Relaxed structures: Pm-3m ErMg(100) on I4/mmm Sr2TiO4(001)

1 cell of ErMg(100) on 1 of Sr2TiO4(001), with [001] along [010]; the film is strained by +3.5% and +3.5% in the plane and −3.9% along its normal. The learned potential PET-MAD placed the film on the substrate, for up to three pairs of terminations. DFT then relaxed up to 6 Å on each side of the interface, with the rest of the substrate held and the rest of the film rigid, and the same atoms of each slab alone.

The interface (4 Er, 4 Mg, 12 O, 6 Sr and 3 Ti atoms), relaxed in r2SCAN+rVV10:
29
Lattice="3.8813 0 0 0 3.8813 0 0 0 44.8" pbc="T T F"
O 3.874 3.88 6.507
Sr 1.946 1.946 6.673
Ti 0.002 0.004 8.447
O 1.937 0.001 8.461
O 3.878 1.942 8.459
Sr 1.942 1.944 10.305
O 3.876 0.001 10.46
O 1.941 1.941 12.773
Sr 0 0 12.932
O 1.941 0 14.763
O 0 1.941 14.763
Ti 1.941 1.941 14.763
Sr 0 0 16.593
O 1.941 1.941 16.752
O 0.003 3.88 19.074
Sr 1.943 1.94 19.223
Ti 0.003 3.88 20.994
O 0.003 1.939 21.081
O 1.944 3.88 21.081
Sr 1.944 1.939 22.799
O 0.004 3.879 23.175
Er 0.004 3.879 25.287
Mg 1.946 1.938 27.071
Er 0.005 3.878 28.963
Mg 1.946 1.938 30.818
Er 0.005 3.878 32.619
Mg 1.946 1.937 34.437
Er 0.002 3.878 36.297
Mg 1.945 1.937 38.182

The strained slab of Pm-3m ErMg(100) alone (4 Er and 4 Mg atoms), relaxed in r2SCAN+rVV10:
8
Lattice="3.8813 0 0 0 3.8813 0 0 0 25.92" pbc="T T F"
Er 0.008 3.878 6.59
Mg 1.949 1.937 8.327
Er 0.009 3.877 10.161
Mg 1.95 1.936 12.015
Er 0.01 3.876 13.816
Mg 1.95 1.935 15.634
Er 0.006 3.876 17.494
Mg 1.949 1.935 19.379

The interface (4 Er, 4 Mg, 12 O, 6 Sr and 3 Ti atoms), relaxed in r2SCAN+rVV10:
29
Lattice="3.8813 0 0 0 3.8813 0 0 0 44.8" pbc="T T F"
O 3.874 3.88 6.644
Sr 1.946 1.946 6.81
Ti 0.002 0.004 8.584
O 1.937 0.001 8.598
O 3.878 1.942 8.596
Sr 1.942 1.944 10.442
O 3.876 0.001 10.597
O 1.941 1.941 12.91
Sr 0 0 13.069
O 1.941 0 14.9
O 0 1.941 14.9
Ti 1.941 1.941 14.9
Sr 0 0 16.73
O 1.941 1.941 16.889
O 0.001 3.881 19.201
Sr 1.941 1.939 19.358
O 0.001 1.94 21.19
Ti 0 3.879 21.171
O 1.942 3.88 21.19
Sr 1.941 1.939 22.998
O 0.001 3.88 23.177
Mg 0.001 3.879 25.19
Er 1.942 1.938 27.206
Mg 0.001 3.878 29.049
Er 1.942 1.937 30.838
Mg 0.001 3.878 32.639
Er 1.936 1.94 34.5
Mg 0 0.001 36.343
Er 1.938 1.94 38.112

The strained slab of Pm-3m ErMg(100) alone (4 Er and 4 Mg atoms), relaxed in r2SCAN+rVV10:
8
Lattice="3.8813 0 0 0 3.8813 0 0 0 25.92" pbc="T T F"
Mg 0.003 3.873 6.56
Er 1.943 1.933 8.457
Mg 0.002 3.874 10.307
Er 1.942 1.933 12.104
Mg 0.002 3.874 13.905
Er 1.937 1.935 15.765
Mg 0.001 3.878 17.608
Er 1.939 1.935 19.378
